Relaxed structures: P63/mmc MoSe2(0001) on P-3m1 Ba5Nb4O15(0001)

3 cells of MoSe2(0001) on 1 of Ba5Nb4O15(0001), with [01-10] along [11-20]; the film is strained by +1.0% and +1.0% in the plane and −0.3% along its normal. The learned potential PET-MAD placed the film on the substrate, for up to three pairs of terminations. DFT then relaxed up to 6 Å on each side of the interface, with the rest of the substrate held and the rest of the film rigid, and the same atoms of each slab alone.

The interface (10 Ba, 12 Mo, 8 Nb, 30 O and 24 Se atoms), relaxed in r2SCAN+rVV10:
84
Lattice="5.789 0 0 -2.8945 5.0134 0 0 0 60.48" pbc="T T F"
Ba 0.001 3.347 6.517
O 1.411 0.825 6.772
O 4.366 0.81 6.776
O 2.9 3.378 6.777
Nb 0 0.001 7.59
Ba 2.894 1.672 8.832
O -0.001 1.716 9.085
O -1.408 4.158 9.084
O 1.41 4.155 9.086
Nb 0 3.344 10.131
Ba 0 0 11.362
O 2.894 0 11.362
O -1.447 2.507 11.362
O 1.447 2.507 11.362
Nb 2.894 1.671 12.6
O 1.469 0.848 13.624
O 4.32 0.848 13.624
O 2.894 3.317 13.624
Ba 0 3.342 13.819
Nb 0 0 15.095
O 0 1.647 15.923
O -1.469 4.19 15.923
O 1.468 4.19 15.923
Ba 2.894 1.671 16.401
Ba 0 3.342 18.076
O 1.426 0.823 18.554
O 4.363 0.823 18.554
O 2.894 3.367 18.554
Nb 0 0 19.382
Ba 2.894 1.671 20.659
O 0 1.696 20.853
O -1.426 4.165 20.853
O 1.426 4.165 20.853
Nb 0 3.342 21.877
Ba 0 0 23.115
O 2.894 0 23.115
O -1.447 2.507 23.115
O 1.447 2.507 23.115
Nb 2.894 1.671 24.342
O 4.282 0.811 25.389
O 1.455 0.9 25.389
O 2.945 3.303 25.389
Ba -0.001 3.342 25.638
Nb 5.788 0 26.879
O -0.184 1.627 27.7
O 1.576 4.042 27.701
O -1.395 4.359 27.701
Ba 2.893 1.671 27.943
Se 0.94 1.674 30.934
Se 3.845 3.351 30.935
Se 0.95 5.01 30.935
Mo 5.771 0.003 32.578
Mo 2.876 1.674 32.583
Mo -0.018 3.345 32.577
Se 3.842 0.002 34.225
Se 0.945 1.674 34.225
Se 3.842 3.346 34.225
Se 5.772 0.001 37.445
Se 2.878 1.673 37.445
Se -0.017 3.344 37.445
Mo 3.841 0.001 39.094
Mo 0.947 1.673 39.094
Mo 3.841 3.344 39.094
Se 5.771 0.002 40.744
Se 2.877 1.673 40.744
Se -0.018 3.344 40.744
Se 3.842 0 43.988
Se 0.948 1.671 43.988
Se 3.842 3.342 43.988
Mo 2.878 1.67 45.637
Mo -0.016 3.341 45.637
Mo 2.878 5.013 45.637
Se 0.949 1.67 47.286
Se 3.843 3.341 47.286
Se 0.949 5.012 47.286
Se 5.778 0.001 50.565
Se 2.884 1.672 50.565
Se -0.011 3.344 50.565
Mo 3.848 0.002 52.204
Mo 0.954 1.673 52.204
Mo 3.848 3.344 52.204
Se 5.779 0.003 53.848
Se 2.885 1.674 53.848
Se -0.01 3.345 53.848

The strained slab of P63/mmc MoSe2(0001) alone (12 Mo and 24 Se atoms), relaxed in r2SCAN+rVV10:
36
Lattice="5.789 0 0 -2.8945 5.0134 0 0 0 36" pbc="T T F"
Se 0.943 1.665 6.535
Se 3.838 3.336 6.535
Se 0.943 5.008 6.535
Mo 2.873 1.665 8.18
Mo -0.022 3.336 8.18
Mo 2.873 5.008 8.18
Se 0.943 1.665 9.826
Se 3.838 3.336 9.826
Se 0.943 5.007 9.826
Se 2.875 1.659 13.076
Se -0.02 3.33 13.076
Se 2.875 5.002 13.076
Mo 0.944 1.659 14.725
Mo 3.839 3.33 14.725
Mo 0.944 5.002 14.725
Se 2.874 1.66 16.374
Se -0.021 3.331 16.374
Se 2.874 5.002 16.374
Se 0.945 1.658 19.619
Se 3.84 3.329 19.619
Se 0.945 5 19.619
Mo 2.876 1.657 21.267
Mo -0.019 3.328 21.267
Mo 2.876 4.999 21.267
Se 0.946 1.656 22.916
Se 3.841 3.328 22.916
Se 0.946 4.999 22.916
Se 2.881 1.659 26.196
Se -0.013 3.33 26.196
Se 2.881 5.002 26.196
Mo 0.951 1.66 27.834
Mo 3.845 3.331 27.834
Mo 0.951 5.002 27.834
Se 2.882 1.661 29.478
Se -0.012 3.332 29.478
Se 2.882 5.003 29.478
